Relaxed surfaces of MoB4 (P63/mmc)

Miller indices refer to the conventional cell with roughly a = 2.9 Å, c = 11.0 Å. A slab's termination, or an adsorbate's site, needn't be the most stable one. Unless it was free, the lattice is the bulk crystal's, which may come from another functional.

A (10-11) slab (40 B and 10 Mo atoms), relaxed in r2SCAN:
50
Lattice="2.9473 0 0 1.4736 11.2366 0 0 0 27.2827" pbc="T T F"
B 1.474 5.997 7.835
B 2.947 5.289 8.065
B 1.474 9.273 8.084
B 1.474 10.893 8.424
Mo 2.947 7.559 8.481
Mo 2.947 1.81 8.925
B 2.947 9.758 8.947
B 1.474 0.213 9.32
B 2.947 4.058 9.366
B 2.947 5.703 9.823
B 1.474 3.179 9.959
B 1.474 4.801 10.506
B 2.947 8.68 10.458
B 2.947 10.34 10.858
Mo 1.474 7.02 10.962
Mo 1.474 1.308 11.32
B 1.474 9.207 11.457
B 1.474 10.868 11.843
B 1.474 3.502 11.854
B 1.474 5.152 12.288
B 2.947 2.598 12.506
B 2.947 4.253 12.946
B 1.474 8.109 12.953
B 1.474 9.782 13.345
Mo 2.947 6.442 13.45
Mo 2.947 0.736 13.832
B 2.947 8.633 13.938
B 2.947 2.925 14.337
B 2.947 10.306 14.33
B 2.947 4.58 14.777
B 1.474 2.026 14.995
B 1.474 3.676 15.429
B 2.947 7.546 15.439
B 2.947 9.207 15.826
Mo 1.474 5.87 15.963
Mo 1.474 0.158 16.321
B 1.474 8.075 16.425
B 1.474 2.378 16.777
B 1.474 9.735 16.824
B 1.474 3.999 17.323
B 2.947 1.475 17.459
B 2.947 3.12 17.917
B 1.474 6.965 17.963
B 1.474 8.656 18.335
Mo 2.947 5.369 18.357
Mo 1.474 10.856 18.802
B 2.947 7.522 18.859
B 2.947 1.889 19.217
B 2.947 9.142 19.199
B 1.474 1.181 19.448

A (10-13) slab (80 B and 20 Mo atoms), relaxed in r2SCAN:
100
Lattice="5.8945 0 0 1.4736 13.3559 0 0 0 25.0314" pbc="T T F"
B 4.892 13.142 7.351
B 6.902 13.138 7.354
Mo 4.429 1.62 7.472
Mo 1.481 1.532 7.584
B 1.481 5.191 7.921
B 4.428 5.182 7.945
B 2.952 5.916 8.008
B 5.905 5.917 8.013
B 1.455 11.7 8.232
B 4.452 11.704 8.231
B 2.957 10.547 8.423
B 5.898 10.544 8.445
B 1.481 3.51 8.6
B 4.429 3.573 8.706
B 2.958 2.503 8.946
B 5.899 2.502 8.947
Mo 1.481 7.157 9.162
Mo 4.427 7.157 9.155
B 2.951 9.004 9.165
B 5.905 8.996 9.178
B 2.955 11.912 9.293
B 5.9 11.887 9.358
Mo 2.943 0.305 9.539
Mo 5.911 0.305 9.54
B 1.48 4.886 9.683
B 4.427 4.935 9.73
B 2.968 3.844 10.023
B 5.887 3.844 10.023
B 1.482 9.048 10.331
B 4.425 9.049 10.34
B 2.954 10.329 10.3
B 5.9 10.299 10.329
B 2.954 2.137 10.819
B 5.901 2.137 10.82
B 1.48 1.046 11.101
B 4.427 1.055 11.095
Mo 2.947 5.754 11.251
Mo 5.907 5.756 11.25
B 1.48 7.512 11.374
B 4.426 7.507 11.374
B 1.486 10.398 11.433
B 4.421 10.4 11.433
Mo 2.953 12.163 11.63
Mo 5.901 12.168 11.625
B 2.956 3.526 11.807
B 5.897 3.526 11.806
B 4.427 2.444 12.088
B 1.48 2.453 12.083
B 1.483 8.86 12.449
B 4.424 8.857 12.446
B 2.951 7.598 12.518
B 5.904 7.601 12.521
B 1.48 0.649 12.884
B 4.427 0.659 12.878
B 1.477 12.932 13.16
B 4.431 12.932 13.16
Mo 1.48 4.295 13.336
Mo 4.427 4.29 13.342
B 2.947 6.061 13.534
B 5.906 6.058 13.533
B 2.953 8.946 13.592
B 5.901 8.952 13.592
Mo 1.486 10.704 13.715
Mo 4.421 10.702 13.716
B 4.427 2.047 13.872
B 1.479 2.056 13.865
B 2.953 0.966 14.147
B 5.9 0.965 14.147
B 4.427 6.159 14.638
B 2.951 7.41 14.635
B 5.902 7.409 14.626
B 1.479 6.13 14.666
B 1.465 12.614 14.943
B 4.441 12.615 14.943
B 5.901 11.524 15.237
B 2.953 11.572 15.283
Mo 2.943 2.797 15.427
Mo 5.911 2.797 15.428
B 4.428 4.571 15.609
B 1.478 4.546 15.673
B 1.482 7.455 15.801
B 4.423 7.463 15.789
Mo 2.952 9.302 15.804
Mo 5.901 9.301 15.812
B 2.955 0.6 16.019
B 5.896 0.599 16.02
B 5.899 12.886 16.261
B 2.952 12.948 16.366
B 1.476 5.911 16.544
B 4.429 5.914 16.521
B 2.978 4.758 16.735
B 5.875 4.755 16.735
B 1.482 10.543 16.959
B 4.423 10.541 16.953
B 2.952 11.267 17.046
B 5.899 11.276 17.021
Mo 1.478 1.57 17.383
Mo 4.425 1.483 17.495
B 3.426 3.32 17.612
B 5.436 3.316 17.616

A (10-10) slab (40 B and 10 Mo atoms), relaxed in r2SCAN:
50
Lattice="2.9473 0 0 0 10.9429 0 0 0 25.6405" pbc="T T F"
B 1.474 0.486 7.384
Mo 1.474 2.736 7.395
B 1.474 4.985 7.384
B 1.474 6.631 7.398
B 1.474 9.784 7.398
B 0 1.237 8.108
B 0 4.234 8.108
B 0 5.946 8.135
Mo 0 8.207 8.095
B 0 10.469 8.135
Mo 0 2.736 9.836
B 0 6.695 9.826
B 0 9.719 9.826
B 0 0.483 9.864
B 0 4.988 9.864
B 1.474 1.217 10.707
B 1.474 4.254 10.707
B 1.474 5.962 10.686
Mo 1.474 8.207 10.666
B 1.474 10.452 10.686
B 1.474 0.495 12.411
Mo 1.474 2.736 12.412
B 1.474 4.976 12.411
B 1.474 6.693 12.38
B 1.474 9.721 12.38
B 0 5.967 13.23
Mo 0 8.207 13.229
B 0 10.447 13.23
B 0 1.222 13.26
B 0 4.25 13.26
B 0 6.689 14.933
B 0 9.726 14.933
B 0 0.491 14.955
Mo 0 2.736 14.974
B 0 4.981 14.955
B 1.474 1.224 15.815
B 1.474 4.248 15.815
B 1.474 5.954 15.776
Mo 1.474 8.207 15.804
B 1.474 10.46 15.776
B 1.474 0.474 17.505
Mo 1.474 2.736 17.546
B 1.474 4.997 17.505
B 1.474 6.709 17.532
B 1.474 9.705 17.532
B 0 1.159 18.242
B 0 4.312 18.242
Mo 0 8.207 18.246
B 0 5.958 18.256
B 0 10.457 18.256

A (20-21) slab (72 B and 18 Mo atoms), relaxed in r2SCAN:
90
Lattice="2.9473 0 0 1.4736 22.0341 0 0 0 26.5509" pbc="T T F"
B 1.473 9.576 7.74
B 1.474 6.287 7.869
B 1.473 11.221 7.922
B 2.948 5.609 8.178
Mo 1.474 13.448 8.192
Mo 2.948 7.92 8.329
B 1.473 15.694 8.448
B 2.947 10.158 8.545
B 2.947 11.878 8.741
B 1.474 17.332 8.661
B 1.473 20.461 9.036
B 2.947 14.867 9.068
B 2.947 0.07 9.186
B 2.947 16.563 9.314
Mo 2.948 2.275 9.429
Mo 2.947 18.811 9.543
B 2.947 4.543 9.622
B 2.947 21.056 9.834
B 2.947 6.225 9.872
B 1.474 0.731 9.994
B 2.947 9.251 10.166
B 1.474 3.732 10.314
B 2.946 10.943 10.387
Mo 2.947 13.179 10.617
B 1.474 5.406 10.657
Mo 1.473 7.661 10.855
B 2.947 15.417 10.901
B 1.473 9.884 11.101
B 2.947 17.115 11.084
B 1.473 11.574 11.311
B 2.947 20.124 11.432
B 1.473 14.594 11.648
B 2.947 21.818 11.662
Mo 1.473 2.029 11.873
B 1.473 16.293 11.852
Mo 1.473 18.527 12.096
B 1.474 4.264 12.159
B 1.474 5.953 12.381
B 1.473 20.756 12.365
B 2.947 0.421 12.579
B 1.474 8.963 12.708
B 2.947 3.436 12.914
B 1.473 10.667 12.922
B 2.948 5.134 13.135
Mo 1.474 12.897 13.167
Mo 2.947 7.363 13.384
B 1.473 15.126 13.416
B 2.948 9.593 13.629
B 1.474 16.825 13.637
B 2.947 11.297 13.843
B 1.474 19.839 13.972
B 2.947 14.307 14.17
B 1.474 21.538 14.186
B 2.947 15.996 14.392
Mo 2.948 1.733 14.455
B 2.948 3.967 14.699
Mo 2.948 18.231 14.678
B 2.948 5.666 14.903
B 2.947 20.476 14.889
B 1.474 0.136 15.119
B 2.948 8.686 15.24
B 1.474 3.145 15.467
B 2.947 10.377 15.45
B 1.474 4.843 15.65
Mo 2.948 12.599 15.696
Mo 1.474 7.081 15.934
B 2.947 14.854 15.894
B 1.474 9.317 16.164
B 2.947 16.528 16.236
B 1.474 11.009 16.384
B 2.947 19.529 16.556
B 1.474 14.035 16.679
B 2.947 21.238 16.717
B 1.473 15.717 16.929
Mo 1.473 1.449 17.008
Mo 1.473 17.986 17.122
B 1.473 3.697 17.237
B 1.474 20.19 17.365
B 1.474 5.393 17.483
B 1.474 21.833 17.515
B 1.474 8.382 17.809
B 2.947 2.928 17.889
B 1.474 10.102 18.006
B 2.947 4.566 18.103
Mo 1.473 12.34 18.222
Mo 2.947 6.812 18.359
B 1.473 14.651 18.373
B 2.947 9.04 18.629
B 2.946 13.973 18.682
B 2.947 10.684 18.811

A (20-23) slab (72 B and 18 Mo atoms), relaxed in r2SCAN with the first 36 atoms held:
90
Lattice="2.9473 0 0 1.4736 23.1866 0 0 0 26.8268" pbc="T T F"
B 2.947 9.671 11.266
B 1.474 2.731 11.542
B 2.947 15.398 11.467
B 1.474 8.458 11.743
B 1.474 19.225 11.905
Mo 2.947 11.787 12.007
B 2.947 1.765 12.106
B 1.474 4.349 12.108
Mo 2.947 17.514 12.207
B 1.474 10.076 12.309
B 1.474 20.843 12.471
B 2.947 3.383 12.672
B 2.947 13.903 12.747
B 2.947 19.63 12.948
B 1.474 7.21 13.109
Mo 1.474 22.959 13.211
B 1.474 12.937 13.31
B 2.947 15.521 13.313
Mo 2.947 5.499 13.412
B 2.947 21.248 13.514
B 1.474 8.828 13.676
B 1.474 14.555 13.876
B 2.947 1.888 13.952
B 2.947 7.615 14.152
B 2.947 18.382 14.314
Mo 1.474 10.944 14.416
B 1.474 0.922 14.515
B 2.947 3.506 14.518
Mo 1.474 16.671 14.617
B 2.947 9.233 14.718
B 2.947 20 14.88
B 1.474 2.54 15.081
B 1.474 13.06 15.156
B 1.474 18.787 15.357
B 2.947 6.367 15.519
Mo 2.947 22.116 15.62
B 1.474 5.646 7.809
B 2.947 4.924 7.973
B 1.474 8.901 8.408
Mo 2.947 7.137 8.607
B 1.474 10.471 8.926
B 2.947 16.845 8.98
B 1.474 16.122 9.125
B 2.947 3.565 9.195
B 2.947 9.295 9.312
B 2.947 20.076 9.588
B 1.474 2.607 9.713
B 2.947 5.191 9.721
Mo 1.474 12.557 9.656
Mo 1.474 18.343 9.815
B 2.947 10.936 9.877
B 2.947 21.625 10.145
B 1.474 4.165 10.293
B 1.474 14.749 10.31
B 1.474 20.467 10.521
B 2.947 8.058 10.698
Mo 1.474 0.609 10.806
B 2.947 13.806 10.83
B 1.474 16.346 10.911
Mo 1.474 6.347 11.007
B 1.474 22.118 11.055
B 2.947 12.13 15.705
B 1.474 14.654 15.797
Mo 1.474 4.647 15.851
B 1.474 20.406 15.929
B 2.947 7.995 16.099
B 1.474 1.083 16.311
B 2.947 13.709 16.323
B 1.474 6.791 16.544
B 1.474 17.528 16.748
B 2.947 0.112 16.897
Mo 2.947 10.149 16.858
B 1.474 2.644 17.001
Mo 2.947 15.897 16.96
B 1.474 8.393 17.151
B 1.474 19.167 17.313
B 2.947 1.698 17.507
B 2.947 12.343 17.494
B 2.947 17.987 17.698
B 1.474 11.547 17.762
B 1.474 5.526 17.969
Mo 1.474 21.303 18.021
Mo 2.947 3.879 18.176
B 2.947 19.556 18.224
B 1.474 7.142 18.51
B 2.947 0.334 18.679
B 2.947 22.79 18.835
B 2.947 5.959 18.907
Mo 1.474 9.157 19.17
B 2.947 7.557 19.443

A (10-12) slab (40 B and 10 Mo atoms), relaxed in r2SCAN with the first 20 atoms held:
50
Lattice="2.9473 0 0 0 12.075 0 0 0 26.1919" pbc="T T F"
B 1.474 8.451 11.192
Mo 0 6.718 11.322
B 0 3.072 11.499
B 1.474 10.005 11.916
B 1.474 2.054 11.963
B 0 4.626 12.223
B 0 8.75 12.27
B 1.474 3.608 12.687
Mo 1.474 12.036 12.864
B 0 10.303 12.994
B 0 7.372 13.505
Mo 1.474 5.639 13.635
B 1.474 1.993 13.812
B 0 8.926 14.229
B 0 0.975 14.276
B 1.474 3.546 14.536
B 1.474 7.671 14.583
B 0 2.529 15
Mo 0 10.957 15.177
B 1.474 9.224 15.307
B 1.474 11.838 7.618
B 0 10.876 7.8
B 0 0.441 8.097
B 1.474 5.616 8.145
B 0 6.34 8.098
Mo 1.474 2.09 8.324
B 0 9.506 8.797
Mo 1.474 7.743 9.049
B 1.474 4.145 9.166
B 0 3.165 9.599
B 0 10.99 9.643
B 1.474 5.653 9.938
B 1.474 9.784 9.936
B 0 4.651 10.432
Mo 0 1.072 10.508
B 1.474 11.358 10.655
B 1.474 6.323 15.811
Mo 0 4.568 15.967
B 0 0.975 16.08
B 1.474 12.038 16.574
B 1.474 7.82 16.661
B 0 2.477 16.915
B 0 6.613 16.958
B 1.474 1.49 17.35
Mo 1.474 9.93 17.477
B 0 8.201 17.566
B 0 5.237 18.074
Mo 1.474 3.574 18.214
B 1.474 12.071 18.367
B 0 11.342 18.459

A (10-14) slab (48 B and 12 Mo atoms), relaxed in r2SCAN:
60
Lattice="2.9473 0 0 0 14.9661 0 0 0 29.4583" pbc="T T F"
B 0 14.76 8.407
Mo 1.474 1.376 8.924
B 1.474 14.047 8.873
B 0 13.163 9.054
B 1.474 4.738 9.807
B 0 5.471 9.918
B 1.474 12.632 9.872
B 1.474 3.052 10.382
B 0 1.981 10.509
Mo 0 14.732 10.744
B 1.474 11.391 11
Mo 1.474 6.533 11.273
B 1.474 4.262 11.561
B 0 3.164 11.744
B 0 8.176 11.707
B 0 11.119 11.95
B 0 1.343 12.29
B 1.474 0.244 12.381
Mo 1.474 12.909 12.544
B 1.474 8.304 12.636
B 0 9.495 12.819
Mo 0 4.862 13.204
B 0 2.592 13.463
B 1.474 6.578 13.535
B 1.474 1.496 13.579
B 1.474 9.415 13.974
B 1.474 14.543 14.079
B 0 13.429 14.189
Mo 0 11.137 14.33
B 0 6.523 14.656
B 1.474 7.739 14.803
Mo 1.474 3.124 15.129
B 1.474 0.832 15.269
B 0 14.684 15.38
B 0 4.846 15.484
B 0 7.683 15.923
B 0 12.765 15.879
B 1.474 11.669 15.996
Mo 1.474 9.399 16.254
B 1.474 4.766 16.639
B 0 5.957 16.822
Mo 0 1.352 16.914
B 0 14.017 17.077
B 1.474 12.918 17.169
B 1.474 3.143 17.508
B 1.474 11.097 17.714
B 1.474 6.085 17.751
B 0 9.999 17.897
Mo 0 7.728 18.185
B 0 2.871 18.459
Mo 1.474 14.496 18.714
B 1.474 12.281 18.949
B 0 11.209 19.076
B 1.474 8.79 19.54
B 0 1.629 19.586
B 0 9.523 19.652
B 1.474 1.098 20.405
Mo 0 12.885 20.535
B 0 0.214 20.586
B 1.474 14.467 21.051

A (10-13) slab (40 B and 10 Mo atoms), relaxed in r2SCAN with the first 20 atoms held:
50
Lattice="2.9473 0 0 1.4736 13.3559 0 0 0 24.8596" pbc="T T F"
B 2.947 7.419 10.536
B 1.474 6.122 10.666
B 1.474 12.556 11.015
B 2.947 11.473 11.296
Mo 2.947 2.822 11.473
B 1.474 4.552 11.644
B 1.474 7.527 11.649
Mo 2.947 9.256 11.821
B 2.947 0.605 11.998
B 2.947 12.878 12.279
B 1.474 5.956 12.627
B 2.947 4.659 12.758
B 2.947 11.093 13.106
B 1.474 10.01 13.387
Mo 1.474 1.359 13.564
B 2.947 3.088 13.736
B 2.947 6.063 13.741
Mo 1.474 7.793 13.912
B 2.947 12.497 14.089
B 1.474 11.415 14.37
Mo 2.947 5.849 7.378
B 1.474 7.431 7.492
B 1.474 10.446 7.521
Mo 2.947 12.094 7.683
B 1.474 2.269 8.144
B 2.947 3.09 8.13
B 1.474 8.902 8.395
B 2.947 7.652 8.503
B 1.474 0.642 8.882
B 1.474 12.946 9.143
Mo 1.474 4.247 9.329
B 2.947 6.036 9.52
B 2.947 8.97 9.554
Mo 1.474 10.729 9.716
B 1.474 1.995 9.926
B 2.947 0.926 10.225
B 2.947 4.538 14.725
B 1.474 3.305 14.785
B 1.474 9.699 15.174
B 2.947 8.566 15.46
Mo 1.474 13.219 15.65
B 1.474 4.594 15.874
Mo 2.947 6.411 15.99
B 1.474 1.472 16.125
B 1.474 11.036 16.158
B 2.947 9.987 16.422
B 2.947 2.103 16.643
B 1.474 3.069 16.622
B 1.474 7.636 17.133
B 2.947 8.366 17.21

A (11-28) slab (88 B and 22 Mo atoms), relaxed in r2SCAN:
110
Lattice="5.1048 0 0 0 16.0851 0 0 0 25.8863" pbc="T T F"
B 0.642 2.635 7.6
B 1.659 1.235 7.689
B 4.31 3.412 7.791
Mo 3.442 5.499 8.01
Mo 1.698 13.806 7.958
B 0.88 15.828 8.034
B 4.591 7.298 8.191
B 3.431 1.823 8.275
B 1.659 9.75 8.343
B 0.935 8.182 8.541
B 4.294 0.196 8.608
B 3.374 10.249 8.646
B 0.006 10.57 8.554
B 1.812 2.41 8.846
Mo 0.837 4.453 8.997
B 1.687 6.603 9.015
Mo 4.198 12.549 8.983
B 3.424 14.693 8.96
B 4.302 8.752 9.234
B 0.865 0.82 9.349
B 3.377 7.089 9.523
B 1.712 15.178 9.563
B 4.257 1.34 9.833
Mo 1.682 11.435 9.839
B 0.837 9.295 9.88
Mo 3.439 3.441 9.978
B 0.831 13.577 9.953
B 4.261 5.536 10.062
B 1.726 7.721 10.321
B 3.444 15.822 10.276
B 4.252 14.092 10.536
B 0.881 6.033 10.575
B 1.73 0.219 10.82
B 3.426 8.243 10.798
Mo 4.255 10.371 10.891
Mo 0.874 2.368 10.996
B 3.398 12.51 10.995
B 1.716 4.469 11.082
B 4.27 6.686 11.324
B 0.865 14.727 11.271
B 1.7 12.989 11.517
B 3.417 4.954 11.614
B 4.282 15.227 11.807
B 0.871 7.176 11.862
Mo 1.715 9.298 11.918
Mo 3.421 1.28 11.967
B 0.869 11.41 11.98
B 4.261 3.392 12.089
B 3.415 13.659 12.272
B 1.718 5.615 12.355
B 4.262 11.907 12.53
B 0.868 3.894 12.637
B 1.713 14.139 12.798
Mo 0.861 0.183 12.943
B 3.424 6.111 12.872
Mo 4.263 8.226 12.943
B 3.424 10.341 13.014
B 1.713 2.312 13.088
B 0.868 12.557 13.249
B 4.262 4.544 13.356
B 1.718 10.836 13.531
B 3.415 2.792 13.615
B 4.261 13.059 13.798
B 0.869 5.041 13.906
Mo 3.421 15.171 13.919
Mo 1.715 7.153 13.968
B 0.871 9.275 14.024
B 4.282 1.224 14.079
B 3.417 11.497 14.272
B 1.7 3.462 14.37
B 0.865 1.725 14.616
B 4.27 9.765 14.562
B 1.716 11.982 14.805
B 3.398 3.941 14.892
Mo 0.874 14.083 14.89
Mo 4.255 6.08 14.995
B 1.73 0.147 15.066
B 3.426 8.208 15.088
B 0.881 10.418 15.311
B 4.252 2.359 15.351
B 3.444 0.629 15.61
B 1.726 8.73 15.565
B 4.261 10.915 15.824
B 0.831 2.875 15.933
Mo 3.439 13.01 15.909
Mo 1.682 5.016 16.047
B 0.837 7.156 16.006
B 4.257 15.111 16.053
B 1.712 1.273 16.323
B 3.377 9.363 16.363
B 0.865 15.632 16.537
B 4.302 7.699 16.653
B 3.424 1.759 16.926
Mo 4.198 3.903 16.903
B 1.687 9.848 16.871
Mo 0.837 11.998 16.889
B 1.812 14.041 17.041
B 3.374 6.202 17.24
B 4.294 0.171 17.279
B 0.006 5.881 17.332
B 0.935 8.269 17.345
B 1.659 6.702 17.543
B 3.431 14.628 17.611
B 4.591 9.153 17.696
B 0.88 0.623 17.852
Mo 1.698 2.645 17.928
Mo 3.442 10.952 17.876
B 4.31 13.039 18.096
B 1.659 15.217 18.198
B 0.642 13.817 18.286

A (21-30) slab (88 B and 22 Mo atoms), relaxed in r2SCAN:
110
Lattice="7.7978 0 0 0 10.9429 0 0 0 24.5488" pbc="T T F"
B 1.743 0.479 7.39
Mo 1.757 2.736 7.374
B 1.743 4.993 7.39
B 1.685 6.651 7.441
B 1.685 9.763 7.441
B 3.282 1.179 7.741
B 3.282 4.292 7.741
B 3.242 5.943 7.668
Mo 3.211 8.207 7.661
B 3.242 10.472 7.668
B 6.706 0.482 8.322
B 6.706 4.989 8.322
B 6.693 6.634 8.333
B 6.693 9.78 8.333
Mo 6.728 2.736 8.351
B 0.538 1.25 8.521
B 0.538 4.222 8.521
B 0.508 5.946 8.569
Mo 0.538 8.207 8.56
B 0.508 10.469 8.569
B 3.933 0.483 9.241
Mo 3.875 2.736 9.218
B 3.933 4.989 9.241
B 3.912 6.71 9.182
B 3.912 9.705 9.182
B 5.578 1.225 9.532
B 5.578 4.246 9.532
B 5.566 5.956 9.525
Mo 5.581 8.207 9.506
B 5.566 10.458 9.525
B 1.138 0.489 10.193
Mo 1.119 2.736 10.17
B 1.138 4.982 10.193
B 1.099 6.69 10.177
B 1.099 9.725 10.177
B 2.799 1.211 10.523
B 2.799 4.26 10.523
B 2.776 5.966 10.498
Mo 2.776 8.207 10.478
B 2.776 10.449 10.498
Mo 6.138 2.736 11.144
B 6.111 6.693 11.138
B 6.111 9.722 11.138
B 6.136 0.491 11.164
B 6.136 4.981 11.164
B 0.013 1.219 11.473
B 0.013 4.252 11.473
B 7.783 5.967 11.469
Mo 7.786 8.207 11.461
B 7.783 10.447 11.469
B 3.357 0.493 12.13
Mo 3.36 2.736 12.133
B 3.357 4.979 12.13
B 3.326 6.692 12.101
B 3.326 9.722 12.101
B 5.029 1.221 12.448
B 5.029 4.251 12.448
B 4.997 5.964 12.419
Mo 4.995 8.207 12.415
B 4.997 10.45 12.419
B 0.571 0.496 13.079
Mo 0.568 2.736 13.087
B 0.571 4.975 13.079
B 0.544 6.691 13.076
B 0.544 9.724 13.076
B 2.244 1.221 13.411
B 2.244 4.25 13.411
B 2.219 5.962 13.385
Mo 2.216 8.207 13.405
B 2.219 10.452 13.385
B 5.556 6.682 14.026
B 5.556 9.732 14.026
B 5.579 0.494 14.051
Mo 5.579 2.736 14.071
B 5.579 4.977 14.051
B 7.256 1.218 14.372
B 7.256 4.253 14.372
B 7.217 5.961 14.356
Mo 7.236 8.207 14.379
B 7.217 10.454 14.356
B 2.789 0.485 15.024
Mo 2.774 2.736 15.043
B 2.789 4.987 15.024
B 2.776 6.697 15.016
B 2.776 9.718 15.016
B 4.422 5.954 15.308
Mo 4.479 8.207 15.331
B 4.422 10.46 15.308
B 4.443 1.238 15.367
B 4.443 4.233 15.367
B 0.049 0.474 15.98
Mo 0.019 2.736 15.989
B 0.049 4.997 15.98
B 0.019 6.721 16.027
B 0.019 9.693 16.027
B 1.662 1.163 16.215
B 1.662 4.309 16.215
B 1.648 5.953 16.227
Mo 1.627 8.207 16.198
B 1.648 10.461 16.227
B 5.073 6.651 16.808
B 5.073 9.764 16.808
B 5.113 0.471 16.881
Mo 5.144 2.736 16.888
B 5.113 5 16.881
B 6.67 1.18 17.108
B 6.67 4.292 17.108
B 6.612 5.95 17.159
Mo 6.598 8.207 17.175
B 6.612 10.464 17.159

A (10-15) slab (56 B and 14 Mo atoms), relaxed in r2SCAN:
70
Lattice="2.9473 0 0 1.4736 16.8112 0 0 0 25.4651" pbc="T T F"
B 1.474 16.204 7.349
B 2.947 6.252 7.59
Mo 1.474 9.938 7.679
B 2.947 13.303 7.742
B 1.474 7.037 7.767
B 1.474 14.488 7.844
Mo 1.474 1.052 7.907
B 1.474 3.362 7.916
B 2.947 4.476 7.979
B 2.947 11.605 8.09
B 2.947 14.389 8.944
B 1.474 4.434 9.207
B 2.947 5.61 9.238
Mo 2.947 7.91 9.175
B 1.474 11.373 9.242
B 2.947 12.631 9.509
B 2.947 1.44 9.587
B 1.474 2.537 9.567
Mo 1.474 16.007 9.587
B 1.474 9.62 9.793
B 1.474 12.414 10.594
B 2.947 2.561 10.897
B 1.474 3.672 10.873
Mo 1.474 5.992 10.936
B 2.947 9.414 10.927
B 1.474 10.659 11.17
Mo 2.947 14.062 11.24
B 2.947 0.653 11.266
B 2.947 16.349 11.276
B 2.947 7.644 11.5
B 2.947 10.479 12.278
B 1.474 0.662 12.558
B 2.947 1.784 12.551
Mo 2.947 4.056 12.577
B 1.474 7.466 12.63
B 2.947 8.718 12.835
Mo 1.474 12.128 12.888
B 1.474 14.399 12.914
B 2.947 15.522 12.907
B 1.474 5.705 13.187
B 1.474 8.54 13.965
Mo 1.474 2.121 14.225
B 1.474 15.53 14.199
B 2.947 16.646 14.189
B 2.947 5.525 14.295
B 1.474 6.77 14.538
Mo 2.947 10.191 14.529
B 2.947 12.512 14.592
B 1.474 13.623 14.568
B 2.947 3.77 14.871
B 2.947 6.564 15.672
Mo 2.947 0.177 15.878
B 2.947 13.647 15.898
B 1.474 14.743 15.878
B 1.474 3.553 15.956
B 2.947 4.81 16.223
B 1.474 10.574 16.227
Mo 1.474 8.274 16.29
B 2.947 11.75 16.258
B 1.474 1.795 16.521
B 1.474 4.578 17.375
B 1.474 11.707 17.486
B 2.947 12.822 17.549
B 2.947 1.696 17.621
Mo 2.947 15.131 17.558
B 1.474 2.881 17.723
B 2.947 9.147 17.698
Mo 2.947 6.246 17.786
B 1.474 9.932 17.875
B 1.474 16.791 18.116
